Relaxed structures from a DFT study of a vacancy of Al next to interstitial H in AlN (P63mc)

They can include metastable forms, forms that only their symmetry keeps from distorting, and reference structures, such as a clean host or a free molecule. Many lattices were held, and may come from another functional. Learned potentials proposed many of the starting structures, and made any amorphous part.

A supercell with the defect (79 Al, 1 H and 80 N atoms, charge -2), relaxed in r2SCAN:
160
Lattice="-12.4285 0 0 6.2142 -5.3817 9.9579 -1.5536 13.4542 0" pbc="T T T"
Al -12.449 1.785 0.018
Al -9.301 1.785 0.017
Al -10.876 4.477 0.001
Al -12.428 7.186 0.001
Al -9.322 7.17 0.002
Al -6.214 12.561 0.008
N -7.754 -0.892 1.91
N -4.661 -0.892 1.911
N -1.567 -0.891 1.911
N -9.317 1.803 1.907
N -6.214 1.795 1.896
N -3.107 1.798 1.899
N -0.004 1.804 1.91
N -10.876 4.484 1.901
N -7.765 4.483 1.89
N -4.661 4.482 1.887
N -1.555 4.485 1.894
N -9.32 7.168 1.901
N -6.213 7.174 1.888
N -3.11 7.167 1.895
N 0 7.173 1.902
N -10.873 9.858 1.906
N -7.767 9.866 1.901
N -4.662 9.867 1.901
N -1.555 9.858 1.906
N -10.875 -0.874 2.217
Al -10.875 0.891 2.519
Al -7.772 0.889 2.491
Al -4.661 0.899 2.489
Al -1.549 0.89 2.492
Al -9.319 3.589 2.491
Al -6.214 3.585 2.482
Al -3.107 3.588 2.485
Al -0.002 3.59 2.495
Al -10.876 6.28 2.49
Al -7.765 6.277 2.483
Al -4.661 6.276 2.482
Al -1.554 6.281 2.485
Al -9.328 8.972 2.481
Al -6.214 8.97 2.482
Al -3.101 8.972 2.478
Al 0 8.982 2.485
Al -10.893 11.674 2.47
Al -7.771 11.664 2.489
Al -4.657 11.664 2.489
Al -1.535 11.675 2.469
N -9.276 -1.819 4.414
N -6.205 -1.794 4.393
N -3.116 -1.793 4.393
N -0.045 -1.819 4.414
N -7.767 0.902 4.396
N -4.66 0.902 4.392
N -1.555 0.903 4.398
N 1.554 0.962 4.436
N -9.317 3.602 4.388
N -6.213 3.587 4.376
N -3.106 3.591 4.383
N -0.006 3.604 4.396
N -7.763 6.277 4.374
N -4.663 6.274 4.374
N -1.555 6.28 4.383
N 1.553 6.278 4.386
N -9.314 8.961 4.382
N -6.214 8.965 4.383
N -3.114 8.961 4.38
N 0 8.966 4.392
Al 1.554 -0.897 4.838
Al -7.763 -0.901 4.981
Al -4.661 -0.897 4.98
Al -1.558 -0.901 4.981
Al -9.316 1.811 4.995
Al -6.215 1.799 4.982
Al -3.107 1.8 4.983
Al -0.004 1.81 4.995
Al -7.762 4.491 4.982
Al -4.664 4.487 4.981
Al -1.56 4.494 4.987
Al 1.557 4.49 4.987
Al -9.315 7.173 4.978
Al -6.213 7.168 4.985
Al -3.113 7.174 4.977
Al -0.001 7.176 4.982
Al -7.769 9.863 4.972
Al -4.659 9.864 4.972
Al -1.562 9.861 4.977
Al 1.561 9.861 4.979
N 1.553 -0.895 6.827
N -6.214 -3.589 6.871
N -3.107 -3.589 6.87
N -0.001 -3.597 6.881
N 3.108 -3.597 6.882
N -7.759 -0.893 6.885
N -4.661 -0.897 6.882
N -1.562 -0.892 6.885
N -6.211 1.794 6.879
N -3.11 1.798 6.881
N -0.01 1.804 6.892
N 3.117 1.803 6.89
N -7.76 4.478 6.861
N -4.665 4.477 6.859
N -1.559 4.489 6.885
N 1.557 4.487 6.885
N -9.324 7.181 6.858
N -6.214 7.17 6.866
N -3.105 7.181 6.857
N -0.001 7.17 6.877
Al 0.01 -1.791 7.434
Al 3.097 -1.791 7.435
Al 1.555 0.889 7.439
Al -6.214 8.948 7.446
Al -6.214 -1.801 7.469
Al -3.107 -1.8 7.468
Al -7.764 0.9 7.472
Al -4.662 0.899 7.472
Al -1.559 0.901 7.472
Al -6.213 3.599 7.476
Al -3.121 3.599 7.487
Al -0.001 3.599 7.479
Al 3.121 3.601 7.489
Al -7.763 6.279 7.529
Al -4.664 6.278 7.528
Al -1.566 6.287 7.485
Al 1.565 6.287 7.484
Al -3.11 8.959 7.47
Al 0 8.963 7.467
Al 3.11 8.959 7.471
N -4.661 -4.409 9.342
N -4.514 6.207 9.323
N 4.515 6.209 9.325
N -1.547 -4.483 9.369
N 1.554 -4.479 9.369
N 4.654 -4.482 9.37
N -6.214 -1.802 9.37
N -3.108 -1.801 9.369
N 0.002 -1.796 9.35
N 3.106 -1.793 9.352
N -4.662 0.887 9.371
N -1.553 0.888 9.37
N 1.551 0.886 9.352
N 4.665 0.89 9.371
N -6.213 3.579 9.369
N -3.099 3.558 9.378
N 0 3.591 9.374
N 3.1 3.561 9.38
N -1.526 6.288 9.377
N 1.526 6.289 9.377
H -6.214 8.058 9.662
Al -0.001 -3.591 9.95
Al -1.55 -0.904 9.947
Al 1.552 -0.901 9.942
Al 4.66 -0.901 9.949
Al 0.003 1.795 9.945
Al 3.108 -3.589 9.951
Al 3.104 1.787 9.95
Al -4.668 4.531 9.952
Al -1.565 4.494 9.953
Al 1.565 4.495 9.953
Al 4.669 4.531 9.952
Al -3.13 7.152 9.956
Al 3.13 7.152 9.956
